Relaxed point defects in Sr3TeS2 (P-3m1)

Each is one defect in a periodic cell, named by the atoms that it adds and removes. Nearby atoms may have rearranged, and its site needn't be the most stable one. Unless it was free, the lattice is the bulk crystal's, which may come from another functional.

One S vacancy (S17Sr27Te9, charge +2), loosely relaxed in r2SCAN+rVV10:
53
Lattice="-13.1897 0 0 -6.5949 -11.4227 0 -6.5949 3.8076 10.8385" pbc="T T T"
Te -17.582 -7.612 -0.001
Te -8.795 -7.611 -0.001
Te -13.189 -7.547 0.042
Te -15.331 -3.841 0.043
Te -11.044 -3.841 0.043
Te -13.188 -0.003 0
Sr -19.783 -8.881 2.038
Sr -15.386 -8.901 2.016
Sr -10.989 -8.902 2.016
Sr -17.605 -5.064 2.015
Sr -8.768 -5.064 2.016
Sr -15.405 -1.255 2.015
Sr -10.97 -1.253 2.016
Sr -6.593 -1.266 2.037
Sr -13.19 -5.074 2.108
S -15.378 -6.338 3.705
S -10.998 -6.337 3.704
S -17.581 -2.54 3.71
S -13.187 -2.548 3.705
S -8.795 -2.54 3.71
S -6.593 1.276 3.709
S -19.781 -6.39 3.792
S -15.347 1.293 3.79
S -11.028 1.294 3.792
Sr -17.422 -7.521 5.311
Sr -8.953 -7.52 5.31
Sr -13.188 -0.186 5.312
Sr -13.188 -7.62 5.413
Sr -15.392 -3.804 5.415
Sr -10.983 -3.803 5.415
Sr -6.592 -3.795 5.403
Sr -8.781 -0.004 5.403
Sr -4.404 -0.004 5.402
S -15.421 -8.884 7.102
S -10.955 -8.885 7.103
S -17.605 -5.109 7.103
S -13.187 -5.075 7.084
S -8.77 -5.109 7.103
S -6.592 -1.269 7.117
S -15.369 -1.235 7.103
S -11.007 -1.236 7.103
Sr -15.37 -6.338 8.796
Sr -11.005 -6.338 8.796
Sr -13.188 -2.557 8.796
Sr -17.58 -2.544 8.787
Sr -8.796 -2.542 8.788
Sr -6.595 1.273 8.789
Sr -19.782 -6.13 8.905
Sr -15.566 1.165 8.9
Sr -10.801 1.161 8.903
Te -21.947 -7.631 10.76
Te -17.618 -7.633 10.76
Te -13.186 0.041 10.755

One S vacancy (S17Sr27Te9, charge +1, atomic moments summing to 0.2 μB), loosely relaxed in r2SCAN+rVV10:
53
Lattice="-13.1897 0 0 -6.5949 -11.4227 0 -6.5949 3.8076 10.8385" pbc="T T T"
Te -13.188 -7.585 0.015
Te -15.362 -3.822 0.014
Te -11.014 -3.823 0.014
Sr -19.783 -8.882 2.035
Sr -15.385 -8.893 2.025
Sr -10.991 -8.893 2.024
Sr -17.596 -5.066 2.024
Sr -8.779 -5.066 2.023
Sr -15.397 -1.261 2.023
Sr -10.978 -1.261 2.023
Sr -6.593 -1.265 2.036
Sr -13.188 -5.074 2.071
S -15.389 -6.347 3.722
S -10.986 -6.347 3.722
S -17.581 -2.539 3.716
S -13.188 -2.532 3.721
S -8.793 -2.539 3.715
S -6.593 1.273 3.715
S -19.782 -6.364 3.752
S -15.369 1.28 3.752
S -11.006 1.28 3.752
Sr -17.509 -7.568 5.367
Sr -13.188 -7.617 5.414
Sr -8.866 -7.568 5.367
Sr -15.389 -3.805 5.416
Sr -10.986 -3.805 5.415
Sr -6.593 -3.797 5.407
Sr -13.187 -0.09 5.368
Sr -8.785 -0.002 5.407
Sr -4.4 -0.001 5.408
S -15.398 -8.885 7.104
S -10.976 -8.885 7.104
S -17.593 -5.087 7.104
S -13.187 -5.075 7.095
S -8.782 -5.087 7.104
S -15.379 -1.256 7.105
S -10.995 -1.256 7.105
S -6.593 -1.269 7.109
Sr -15.378 -6.343 8.794
Sr -10.997 -6.343 8.794
Sr -19.782 -6.246 8.841
Sr -13.187 -2.55 8.795
Sr -17.583 -2.539 8.79
Sr -8.792 -2.539 8.79
Sr -15.47 1.218 8.841
Sr -10.904 1.218 8.842
Sr -6.592 1.268 8.792
Te -21.965 -7.622 10.798
Te -17.6 -7.622 10.797
Te -15.389 -3.804 10.836
Te -10.987 -3.805 10.837
Te -13.188 0.019 10.796
Te -6.594 3.806 10.836

One Te vacancy (S18Sr27Te8, charge +2), relaxed in r2SCAN+rVV10:
53
Lattice="-13.1897 0 0 -6.5949 -11.4227 0 -6.5949 3.8076 10.8385" pbc="T T T"
Te -6.594 -3.809 0
Te -4.289 -0.002 -0.001
Sr -15.378 -8.879 2.047
Sr -10.999 -8.879 2.048
Sr -17.572 -5.083 2.018
Sr -13.189 -5.087 2.049
Sr -8.803 -5.084 2.019
Sr -6.594 -1.256 2.02
Sr -19.783 -8.778 2.167
Sr -15.477 -1.322 2.167
Sr -10.9 -1.322 2.168
S -19.782 -6.333 3.727
S -15.397 -6.341 3.728
S -10.979 -6.341 3.728
S -17.596 -2.546 3.727
S -13.188 -2.508 3.699
S -8.781 -2.546 3.727
S -15.359 1.252 3.699
S -11.018 1.253 3.699
S -6.594 1.255 3.728
Sr -21.979 -7.615 5.418
Sr -17.588 -7.615 5.418
Sr -13.188 -7.618 5.39
Sr -19.783 -3.809 5.418
Sr -15.389 -3.809 5.418
Sr -10.988 -3.808 5.418
Sr -17.586 -0.004 5.418
Sr -13.187 -0.001 5.447
Sr -8.791 -0.005 5.418
S -19.783 -8.873 7.11
S -15.359 -8.87 7.136
S -11.017 -8.87 7.136
S -17.595 -5.073 7.108
S -13.189 -5.111 7.136
S -8.781 -5.073 7.109
S -15.397 -1.278 7.11
S -10.979 -1.277 7.11
S -6.594 -1.284 7.109
Sr -15.476 -6.297 8.669
Sr -10.901 -6.296 8.669
Sr -6.594 1.162 8.669
Sr -19.782 -6.361 8.816
Sr -17.574 -2.537 8.818
Sr -13.187 -2.533 8.788
Sr -8.803 -2.537 8.818
Sr -15.378 1.262 8.788
Sr -10.997 1.261 8.788
Te -24.233 -3.903 10.837
Te -15.332 -3.902 10.837
Te -19.784 -3.809 10.835
Te -17.638 0.092 10.837
Te -8.738 0.092 10.835
Te -15.494 3.805 10.836

One Te vacancy (S18Sr27Te8, charge +1, atomic moments summing to 0.2 μB), relaxed in r2SCAN+rVV10:
53
Lattice="-13.1897 0 0 -6.5949 -11.4227 0 -6.5949 3.8076 10.8385" pbc="T T T"
Te -13.189 -7.617 0
Te -11.019 -3.762 -0.001
Te -8.847 -0.002 -0.001
Sr -15.383 -8.882 2.049
Sr -10.994 -8.882 2.049
Sr -17.58 -5.079 2.028
Sr -13.189 -5.083 2.05
Sr -8.796 -5.079 2.028
Sr -6.593 -1.264 2.03
Sr -19.783 -8.883 2.067
Sr -15.384 -1.271 2.067
Sr -10.991 -1.271 2.069
S -19.783 -6.365 3.713
S -15.395 -6.342 3.727
S -10.981 -6.342 3.727
S -17.57 -2.529 3.712
S -13.188 -2.519 3.711
S -8.807 -2.53 3.712
S -15.367 1.256 3.712
S -11.009 1.256 3.713
S -6.594 1.258 3.727
Sr -21.983 -7.62 5.418
Sr -17.584 -7.62 5.418
Sr -13.188 -7.618 5.393
Sr -19.783 -3.809 5.418
Sr -15.382 -3.809 5.418
Sr -10.995 -3.809 5.418
Sr -13.188 -0.001 5.443
Sr -8.793 0.001 5.418
Sr -4.394 0.002 5.418
S -19.783 -8.877 7.109
S -15.367 -8.875 7.123
S -11.009 -8.875 7.123
S -17.57 -5.089 7.124
S -13.188 -5.1 7.125
S -8.807 -5.089 7.124
S -15.395 -1.277 7.109
S -10.981 -1.276 7.109
S -6.593 -1.253 7.123
Sr -19.783 -6.354 8.806
Sr -15.385 -6.348 8.767
Sr -10.992 -6.348 8.768
Sr -17.581 -2.54 8.808
Sr -13.188 -2.535 8.786
Sr -8.796 -2.54 8.809
Sr -15.383 1.264 8.787
Sr -10.994 1.264 8.787
Sr -6.593 1.264 8.769
Te -15.359 -3.856 10.837
Te -11.018 -3.856 10.836
Te -21.953 0.045 10.837
Te -13.188 -0.001 10.837
Te -10.934 3.806 10.837

One Sr vacancy (S18Sr26Te9, charge -2), relaxed in r2SCAN+rVV10:
53
Lattice="-13.1897 0 0 -6.5949 -11.4227 0 -6.5949 3.8076 10.8385" pbc="T T T"
Sr -15.391 -8.889 2.027
Sr -10.98 -8.889 2.028
Sr -17.575 -5.082 2.036
Sr -13.185 -5.069 2.026
Sr -8.797 -5.082 2.037
Sr -6.591 -1.26 2.036
Sr -19.78 -8.953 2.141
Sr -15.326 -1.236 2.141
Sr -11.046 -1.236 2.14
S -17.467 -10.089 3.668
S -8.903 -10.089 3.668
S -19.781 -6.336 3.721
S -15.389 -6.345 3.726
S -10.981 -6.346 3.727
S -13.185 -2.674 3.669
S -17.594 -2.547 3.721
S -8.778 -2.547 3.722
S -6.59 1.26 3.728
Sr -21.952 -7.665 5.416
Sr -17.609 -7.665 5.416
Sr -13.186 -7.616 5.395
Sr -19.78 -3.812 5.436
Sr -15.357 -3.763 5.415
Sr -11.015 -3.763 5.416
Sr -17.529 -0.002 5.417
Sr -8.841 -0.002 5.416
S -15.372 -8.88 7.11
S -10.999 -8.88 7.109
S -17.576 -5.083 7.105
S -13.186 -5.094 7.11
S -8.795 -5.083 7.105
S -6.591 -1.265 7.104
S -19.78 -8.755 7.162
S -15.497 -1.34 7.164
S -10.873 -1.34 7.163
Sr -13.185 -2.477 8.691
Sr -15.327 1.231 8.69
Sr -11.045 1.231 8.69
Sr -19.78 -6.36 8.805
Sr -15.391 -6.347 8.796
Sr -10.98 -6.347 8.796
Sr -17.574 -2.539 8.804
Sr -8.797 -2.539 8.805
Sr -6.59 1.256 8.797
Te -19.781 -3.811 10.836
Te -15.338 -3.811 10.836
Te -11.033 -3.811 10.836
Te -17.559 0.036 10.835
Te -13.187 -0.002 10.834
Te -8.813 0.037 10.835
Te -19.782 3.806 10.837
Te -15.406 3.766 10.836
Te -10.965 3.765 10.836

One interstitial Te atom (S18Sr27Te10, charge -2), loosely relaxed in r2SCAN+rVV10:
55
Lattice="-13.1897 0 0 -6.5949 -11.4227 0 -6.5949 3.8076 10.8385" pbc="T T T"
Sr -6.598 -8.679 1.873
Sr -15.282 -8.837 1.993
Sr -11.099 -8.835 1.991
Sr -13.189 -5.172 2.004
Sr -17.561 -5.079 2.039
Sr -8.818 -5.076 2.039
Sr -15.463 -1.318 1.979
Sr -10.916 -1.318 1.984
Sr -6.595 -1.254 2.039
Te -13.191 0.147 3.217
S -19.785 -6.301 3.699
S -15.39 -6.338 3.707
S -10.988 -6.336 3.707
S -17.617 -2.566 3.712
S -8.759 -2.566 3.714
S -6.594 1.24 3.699
S -17.016 -9.879 3.828
S -9.363 -9.871 3.825
S -13.187 -3.056 3.793
Sr -17.553 -7.628 5.391
Sr -13.188 -7.64 5.402
Sr -8.825 -7.626 5.393
Sr -11 -3.85 5.399
Sr -15.377 -3.849 5.397
Sr -6.593 -3.82 5.39
Sr -8.742 0.009 5.414
Sr -4.444 0.01 5.412
Sr -13.186 -0.048 6.031
S -15.38 -8.886 7.141
S -10.997 -8.886 7.141
S -17.609 -5.08 7.083
S -13.189 -5.083 7.123
S -8.769 -5.08 7.083
S -6.594 -1.306 7.093
S -19.784 -8.83 7.197
S -15.464 -1.327 7.2
S -10.911 -1.328 7.2
Sr -15.4 -6.35 8.745
Sr -10.979 -6.351 8.746
Sr -17.621 -2.558 8.74
Sr -8.759 -2.56 8.742
Sr -19.785 -6.338 8.752
Sr -13.188 -2.613 8.828
Sr -15.446 1.293 8.83
Sr -10.931 1.293 8.829
Sr -6.593 1.254 8.752
Te -13.19 -7.617 10.55
Te -19.785 -3.808 10.726
Te -21.95 -7.593 10.804
Te -17.619 -7.591 10.802
Te -24.108 -3.784 10.781
Te -15.462 -3.781 10.778
Te -21.969 -0.049 10.801
Te -17.599 -0.048 10.802
Te -13.188 -0.012 10.809

One interstitial Te atom (S18Sr27Te10, charge -1, atomic moments summing to 0.6 μB), loosely relaxed in r2SCAN+rVV10:
55
Lattice="-13.1897 0 0 -6.5949 -11.4227 0 -6.5949 3.8076 10.8385" pbc="T T T"
Te -15.332 -3.76 0.028
Te -11.043 -3.76 0.028
Sr -6.587 -8.373 1.466
Sr -15.24 -8.865 1.967
Sr -11.143 -8.864 1.965
Sr -17.516 -5.035 2.026
Sr -8.863 -5.031 2.028
Sr -6.596 -1.29 2.032
Sr -13.189 -5.077 2.064
Sr -15.303 -1.129 2.125
Sr -11.075 -1.129 2.127
Te -13.19 1.007 3.482
S -6.595 -6.287 3.614
S -15.38 -6.366 3.712
S -10.997 -6.366 3.711
S -17.58 -2.567 3.72
S -8.797 -2.567 3.722
S -6.596 1.207 3.704
S -13.189 -2.713 3.845
S -10.33 1.317 3.765
S -2.861 1.319 3.76
Sr -21.922 -7.779 5.31
Sr -17.645 -7.778 5.31
Sr -13.189 -7.68 5.401
Sr -15.422 -3.891 5.412
Sr -10.956 -3.891 5.411
Sr -6.594 -3.868 5.361
Sr -8.677 -0.071 5.466
Sr -4.513 -0.069 5.467
Sr -13.186 -0.383 5.983
S -15.389 -8.912 7.119
S -10.987 -8.91 7.12
S -17.637 -5.148 7.054
S -13.189 -5.11 7.102
S -8.741 -5.148 7.052
S -6.596 -1.304 7.121
S -15.512 -1.387 7.214
S -10.863 -1.388 7.213
S -13.188 2.438 7.206
Sr -15.438 -6.387 8.724
Sr -10.939 -6.384 8.726
Sr -17.694 -2.537 8.737
Sr -8.687 -2.54 8.74
Sr -19.785 -6.412 8.775
Sr -13.186 -2.653 8.816
Sr -10.935 1.248 8.835
Sr -15.443 1.25 8.836
Sr -6.593 1.309 8.794
Te -13.19 -7.534 10.659
Te -23.966 -3.75 10.697
Te -15.605 -3.748 10.693
Te -19.783 -3.784 10.757
Te -13.19 -0.077 10.808
Te -15.395 3.774 10.832
Te -10.985 3.774 10.832

S in place of one Sr atom (S19Sr26Te9, charge -2), relaxed in r2SCAN+rVV10:
54
Lattice="-13.1897 0 0 -6.5949 -11.4227 0 -6.5949 3.8076 10.8385" pbc="T T T"
Te -17.567 -7.645 0.042
Te -13.226 -7.643 0.026
Te -6.588 -3.817 0.009
Sr -10.993 -8.878 2.007
Sr -17.549 -5.057 2.043
Sr -13.189 -5.065 1.981
Sr -8.806 -5.06 2.038
Sr -6.596 -1.263 2.008
Sr -15.403 -8.906 2.052
Sr -15.323 -1.224 2.109
Sr -11.035 -1.227 2.103
Sr -19.78 -8.951 2.156
S -8.93 -10.069 3.649
S -13.161 -2.684 3.555
S -17.484 -10.087 3.679
S -19.776 -6.315 3.702
S -15.371 -6.307 3.729
S -10.994 -6.327 3.707
S -17.583 -2.516 3.701
S -8.777 -2.529 3.707
S -6.635 1.295 3.686
Sr -4.482 0.102 5.293
Sr -21.957 -7.631 5.396
Sr -17.593 -7.621 5.403
Sr -13.191 -7.577 5.393
Sr -19.771 -3.791 5.417
Sr -15.275 -3.669 5.423
Sr -11.042 -3.718 5.408
Sr -8.839 0.009 5.402
S -13.89 -0.955 6.689
S -15.373 -8.872 7.089
S -10.996 -8.86 7.081
S -19.763 -8.666 7.125
S -13.179 -5.095 7.127
S -8.796 -5.057 7.091
S -17.562 -5.039 7.105
S -15.915 -1.293 7.136
S -6.573 -1.259 7.102
S -10.769 -1.339 7.155
Sr -15.251 1.212 8.615
Sr -11.086 1.214 8.635
Sr -15.399 -6.357 8.775
Sr -10.958 -6.356 8.78
Sr -19.785 -6.338 8.794
Sr -13.077 -2.577 8.847
Sr -8.777 -2.541 8.813
Sr -6.584 1.274 8.78
Sr -17.698 -2.602 8.906
Te -13.181 -7.588 10.818
Te -15.358 -3.809 10.829
Te -17.54 0.036 10.792
Te -8.819 0.056 10.799
Te -15.395 3.753 10.804
Te -10.972 3.769 10.811

S in place of one Sr atom (S19Sr26Te9, charge -4), relaxed in r2SCAN+rVV10:
54
Lattice="-13.1897 0 0 -6.5949 -11.4227 0 -6.5949 3.8076 10.8385" pbc="T T T"
Te -13.187 -7.615 0.112
Te -6.593 -3.807 0.06
Sr -15.424 -8.903 2
Sr -10.95 -8.904 2.001
Sr -17.579 -5.08 1.989
Sr -8.794 -5.08 1.99
Sr -13.187 -5.034 2.002
Sr -6.592 -1.261 1.992
Sr -19.782 -8.946 2.129
Sr -15.332 -1.237 2.131
Sr -11.043 -1.237 2.131
S -17.466 -10.085 3.633
S -8.907 -10.085 3.633
S -13.187 -2.673 3.633
S -19.782 -6.315 3.665
S -15.389 -6.344 3.681
S -10.985 -6.343 3.68
S -17.613 -2.559 3.664
S -8.761 -2.558 3.664
S -6.593 1.268 3.68
Sr -21.944 -7.629 5.396
Sr -17.619 -7.628 5.396
Sr -13.186 -7.614 5.355
Sr -19.782 -3.81 5.433
Sr -15.393 -3.775 5.398
Sr -10.981 -3.774 5.397
Sr -17.561 -0.027 5.395
Sr -8.812 -0.027 5.396
S -13.189 -0.009 6.946
S -15.354 -8.869 7.057
S -11.018 -8.869 7.057
S -19.781 -8.298 7.105
S -17.576 -5.086 7.105
S -13.187 -5.115 7.06
S -8.798 -5.087 7.104
S -15.897 -1.566 7.1
S -10.478 -1.564 7.1
S -6.592 -1.259 7.108
Sr -13.188 -2.311 8.491
Sr -15.183 1.15 8.486
Sr -11.191 1.15 8.485
Sr -15.397 -6.344 8.759
Sr -10.977 -6.343 8.759
Sr -6.592 1.253 8.76
Sr -19.782 -6.241 8.882
Sr -21.887 -2.598 8.877
Sr -17.677 -2.598 8.877
Te -13.188 -7.618 10.815
Te -15.316 -3.806 10.795
Te -11.059 -3.807 10.794
Te -17.547 0.056 10.796
Te -8.828 0.057 10.795
Te -15.419 3.745 10.797
Te -10.956 3.746 10.799

S in place of one Sr atom (S19Sr26Te9, charge -3, atomic moments summing to 0.6 μB), relaxed in r2SCAN+rVV10:
54
Lattice="-13.1897 0 0 -6.5949 -11.4227 0 -6.5949 3.8076 10.8385" pbc="T T T"
Te -6.591 -3.816 0.046
Te -13.186 -7.625 0.068
Sr -15.405 -8.899 2.003
Sr -10.971 -8.899 2.007
Sr -17.564 -5.068 2.008
Sr -8.812 -5.066 2.007
Sr -13.188 -5.036 1.972
Sr -6.594 -1.256 1.994
Sr -19.783 -8.947 2.14
Sr -15.338 -1.225 2.111
Sr -11.039 -1.226 2.109
S -17.46 -10.074 3.645
S -8.915 -10.074 3.649
S -13.189 -2.668 3.592
S -19.783 -6.308 3.676
S -15.377 -6.321 3.692
S -10.999 -6.32 3.693
S -17.605 -2.539 3.678
S -8.774 -2.538 3.679
S -6.594 1.283 3.682
Sr -17.605 -7.614 5.383
Sr -13.188 -7.594 5.369
Sr -8.773 -7.611 5.383
Sr -6.594 -3.792 5.418
Sr -15.351 -3.715 5.404
Sr -11.028 -3.715 5.403
Sr -8.79 0.013 5.377
Sr -4.398 0.009 5.379
S -13.139 -0.437 6.791
S -15.377 -8.865 7.063
S -10.999 -8.866 7.062
S -19.787 -8.474 7.107
S -17.575 -5.06 7.091
S -13.189 -5.097 7.086
S -8.803 -5.058 7.091
S -15.831 -1.424 7.136
S -10.542 -1.427 7.14
S -6.596 -1.261 7.097
Sr -15.161 1.131 8.495
Sr -11.201 1.142 8.504
Sr -13.191 -2.475 8.685
Sr -15.41 -6.354 8.764
Sr -10.966 -6.356 8.763
Sr -19.783 -6.278 8.834
Sr -6.591 1.26 8.761
Sr -17.665 -2.573 8.86
Sr -8.708 -2.575 8.866
Te -13.188 -7.601 10.807
Te -15.35 -3.819 10.821
Te -11.027 -3.819 10.819
Te -17.538 0.064 10.782
Te -8.836 0.064 10.785
Te -15.401 3.743 10.783
Te -10.975 3.745 10.786

Te in place of one Sr atom (S18Sr26Te10, charge +2), relaxed in r2SCAN+rVV10:
54
Lattice="-13.1897 0 0 -6.5949 -11.4227 0 -6.5949 3.8076 10.8385" pbc="T T T"
Te -15.42 -11.409 0.002
Te -10.985 -11.411 0.005
Te -6.608 -3.839 0.006
Te -19.793 -11.268 0.167
Te -17.735 -7.704 0.17
Te -8.67 -7.701 0.176
Te -6.622 -8.899 1.806
Sr -13.198 -5.071 2.046
Sr -6.604 -1.269 2.029
Sr -15.344 -8.897 2.08
Sr -11.063 -8.897 2.079
Sr -17.587 -5.029 2.079
Sr -8.818 -5.022 2.083
Sr -15.44 -1.302 2.078
Sr -10.962 -1.303 2.081
S -21.91 -10.093 3.602
S -17.655 -10.112 3.626
S -19.798 -6.417 3.635
S -15.395 -6.344 3.725
S -11.004 -6.347 3.726
S -13.202 -2.533 3.725
S -17.607 -2.529 3.755
S -8.791 -2.528 3.755
S -6.604 1.251 3.758
Sr -17.615 -7.624 5.381
Sr -13.2 -7.603 5.418
Sr -8.784 -7.619 5.384
Sr -15.386 -3.813 5.417
Sr -11.014 -3.813 5.414
Sr -6.607 -3.813 5.415
Sr -13.196 0.026 5.38
Sr -8.813 0.004 5.417
Sr -4.408 -0.001 5.418
S -19.796 -8.885 7.089
S -15.39 -8.887 7.116
S -11.008 -8.891 7.111
S -17.593 -5.065 7.115
S -8.807 -5.065 7.117
S -15.402 -1.273 7.11
S -11 -1.275 7.115
S -6.604 -1.268 7.11
S -13.201 -5.077 7.165
Sr -15.44 -6.372 8.739
Sr -10.963 -6.372 8.739
Sr -17.618 -2.523 8.746
Sr -13.201 -2.498 8.744
Sr -6.607 1.237 8.748
Sr -19.793 -6.365 8.793
Sr -8.787 -2.524 8.753
Sr -15.381 1.276 8.795
Sr -11.02 1.278 8.797
Te -19.795 -3.797 10.812
Te -17.602 -0.001 10.814
Te -8.799 0 10.819

Te in place of one Sr atom (S18Sr26Te10, charge -4), loosely relaxed in r2SCAN+rVV10:
54
Lattice="-13.1897 0 0 -6.5949 -11.4227 0 -6.5949 3.8076 10.8385" pbc="T T T"
Te -19.774 -11.416 0.016
Te -13.404 -7.743 0.016
Te -8.724 -7.597 0.003
Te -10.95 -3.771 0.003
Te -2.205 -3.716 0.019
Te -4.324 -0.043 0.018
Sr -11.109 -8.803 1.916
Sr -13.201 -5.224 1.915
Sr -15.458 -8.917 2.048
Sr -17.554 -5.051 2.036
Sr -8.797 -5.071 2.027
Sr -6.558 -1.237 2.037
Sr -19.801 -8.971 2.205
Sr -11.072 -1.241 2.198
Sr -15.18 -1.148 2.373
S -13.023 -2.991 3.439
S -9.101 -9.786 3.459
S -17.405 -10.053 3.718
S -19.762 -6.299 3.726
S -15.391 -6.34 3.719
S -10.978 -6.335 3.719
S -17.6 -2.542 3.723
S -8.739 -2.537 3.723
S -6.592 1.276 3.717
Sr -21.945 -7.663 5.407
Sr -17.57 -7.608 5.43
Sr -13.162 -7.597 5.376
Sr -11.027 -3.727 5.406
Sr -15.271 -3.544 5.449
Te -13.916 -0.441 5.416
Sr -17.286 -0.023 5.448
Sr -8.771 0.012 5.429
Sr -19.756 -3.787 5.468
S -10.985 -8.859 7.113
S -15.318 -8.844 7.122
S -17.596 -5.095 7.139
S -13.17 -5.076 7.111
S -8.798 -5.077 7.12
S -6.618 -1.276 7.147
S -19.687 -8.639 7.178
S -10.724 -1.303 7.184
S -15.936 -1.563 7.606
Sr -13.254 -2.348 8.509
Sr -15.265 1.128 8.521
Sr -11.01 1.261 8.668
Sr -19.789 -6.382 8.836
Sr -15.38 -6.302 8.807
Sr -10.977 -6.333 8.812
Sr -8.819 -2.523 8.84
Sr -6.547 1.246 8.808
Sr -17.838 -2.704 9.03
Te -11.108 -3.78 10.825
Te -13.171 0.018 10.804
Te -15.425 3.703 10.823

Te in place of one Sr atom (S18Sr26Te10, charge -1, atomic moments summing to 0.6 μB), loosely relaxed in r2SCAN+rVV10:
54
Lattice="-13.1897 0 0 -6.5949 -11.4227 0 -6.5949 3.8076 10.8385" pbc="T T T"
Te -17.573 -7.633 0.011
Te -8.808 -7.635 0.016
Sr -15.376 -8.87 2.017
Sr -10.998 -8.874 2.02
Sr -17.576 -5.057 2.021
Sr -13.188 -5.074 1.969
Sr -8.801 -5.057 2.021
Sr -6.593 -1.277 1.989
Sr -19.783 -8.946 2.147
Sr -15.37 -1.199 2.083
Sr -11.007 -1.2 2.083
S -13.19 -2.648 3.586
S -17.456 -10.071 3.653
S -13.185 -10.126 3.666
S -8.916 -10.073 3.656
S -19.783 -6.313 3.697
S -15.378 -6.313 3.702
S -10.998 -6.314 3.703
S -17.593 -2.528 3.696
S -8.783 -2.528 3.696
Sr -8.744 0.074 5.327
Sr -4.433 0.069 5.333
Sr -21.957 -7.634 5.394
Sr -17.609 -7.633 5.393
Sr -13.188 -7.588 5.385
Sr -15.362 -3.796 5.405
Sr -11.014 -3.797 5.406
Sr -6.594 -3.786 5.41
Te -13.165 -0.936 6.258
S -15.37 -8.854 7.079
S -11.006 -8.855 7.081
S -13.188 -5.119 7.12
S -17.568 -5.045 7.095
S -8.808 -5.044 7.096
S -15.687 -1.256 7.082
S -10.671 -1.249 7.081
S -6.591 -1.244 7.09
S -19.783 -8.678 7.155
Sr -15.329 1.301 8.682
Sr -11.046 1.304 8.684
Sr -15.404 -6.363 8.784
Sr -10.973 -6.363 8.785
Sr -19.782 -6.308 8.792
Sr -17.629 -2.542 8.826
Sr -8.741 -2.545 8.83
Sr -6.594 1.281 8.778
Sr -13.196 -2.675 8.9
Te -13.188 -7.593 10.827
Te -19.78 -3.802 10.831
Te -13.187 -0.022 10.771
Te -17.553 0.055 10.803
Te -8.823 0.054 10.803
Te -15.385 3.795 10.814
Te -10.99 3.795 10.814

Te in place of one Sr atom (S18Sr26Te10, charge -3, atomic moments summing to 0.6 μB), relaxed in r2SCAN+rVV10:
54
Lattice="-13.1897 0 0 -6.5949 -11.4227 0 -6.5949 3.8076 10.8385" pbc="T T T"
Te -19.779 -11.402 0.02
Te -13.271 -7.75 0.006
Te -10.971 -3.774 0.001
Te -2.21 -3.736 0.026
Te -4.332 -0.043 0.026
Sr -13.192 -5.244 1.915
Sr -11.007 -8.849 1.99
Sr -8.818 -5.057 2.041
Sr -17.578 -5.046 2.031
Sr -6.57 -1.241 2.04
Sr -15.438 -8.879 2.051
Sr -11.006 -1.226 2.108
Sr -19.794 -8.916 2.154
Sr -15.225 -1.211 2.307
S -12.994 -2.922 3.305
S -8.978 -9.909 3.611
S -17.462 -10.06 3.679
S -19.779 -6.293 3.727
S -15.404 -6.336 3.727
S -10.992 -6.337 3.725
S -17.609 -2.539 3.733
S -8.76 -2.52 3.721
S -6.583 1.278 3.728
Sr -21.971 -7.606 5.42
Sr -17.612 -7.645 5.424
Sr -13.175 -7.595 5.397
Sr -15.348 -3.716 5.422
Sr -11.094 -3.648 5.415
Sr -17.452 0 5.429
Sr -8.805 0.018 5.428
Sr -19.791 -3.78 5.454
Te -13.728 -0.946 5.47
S -15.357 -8.849 7.118
S -11.005 -8.84 7.121
S -17.579 -5.078 7.117
S -13.197 -5.093 7.114
S -8.807 -5.053 7.116
S -6.601 -1.259 7.12
S -19.776 -8.717 7.158
S -10.675 -1.295 7.252
S -15.868 -1.28 7.512
Sr -13.236 -2.365 8.547
Sr -11.029 1.248 8.695
Sr -15.347 1.275 8.72
Sr -19.769 -6.381 8.792
Sr -15.383 -6.326 8.814
Sr -10.993 -6.305 8.801
Sr -6.577 1.258 8.811
Sr -17.738 -2.627 8.94
Sr -8.757 -2.539 8.865
Te -15.331 -3.775 10.819
Te -11.076 -3.762 10.821
Te -13.191 0.021 10.826
Te -15.396 3.795 10.837

Sr in place of one S atom (S17Sr28Te9, charge +2), loosely relaxed in r2SCAN+rVV10:
54
Lattice="-13.1897 0 0 -6.5949 -11.4227 0 -6.5949 3.8076 10.8385" pbc="T T T"
Te -13.189 -7.448 0.13
Te -15.247 -3.886 0.132
Te -11.133 -3.888 0.133
Sr -19.782 -8.883 1.997
Sr -15.415 -8.873 2.013
Sr -10.962 -8.875 2.012
Sr -17.595 -5.104 2.01
Sr -8.778 -5.104 2.012
Sr -6.592 -1.267 2.024
Sr -15.366 -1.245 2.011
Sr -11.012 -1.243 2.013
Sr -13.192 -5.075 2.272
S -17.596 -2.534 3.63
S -8.781 -2.532 3.629
S -6.594 1.256 3.63
S -15.44 -6.377 3.747
S -10.939 -6.377 3.745
S -19.781 -6.343 3.683
S -13.189 -2.475 3.741
S -15.388 1.27 3.681
S -10.987 1.271 3.682
Sr -6.594 -3.777 5.325
Sr -8.77 -0.01 5.326
Sr -4.417 -0.009 5.324
Sr -17.596 -7.618 5.38
Sr -13.19 -7.641 5.364
Sr -8.781 -7.617 5.378
Sr -15.409 -3.795 5.365
Sr -10.968 -3.793 5.365
Sr -13.188 0.004 5.378
S -13.188 -5.077 7.008
S -15.336 -8.91 7.058
S -11.042 -8.91 7.06
S -17.583 -5.02 7.055
S -8.794 -5.021 7.057
S -15.431 -1.301 7.055
S -10.946 -1.299 7.055
S -6.593 -1.269 7.089
Sr -15.35 -6.33 8.694
Sr -11.027 -6.328 8.696
Sr -13.187 -2.585 8.696
Sr -19.782 -5.738 8.81
Sr -17.583 -2.542 8.767
Sr -8.795 -2.538 8.768
Sr -15.899 0.964 8.807
Sr -10.473 0.963 8.809
Sr -6.597 1.272 8.77
Sr -13.188 2.542 8.835
Te -21.97 -7.621 10.672
Te -17.595 -7.622 10.671
Te -13.187 0.018 10.664
Te -13.188 -7.605 10.777
Te -15.382 -3.811 10.774
Te -10.995 -3.811 10.775
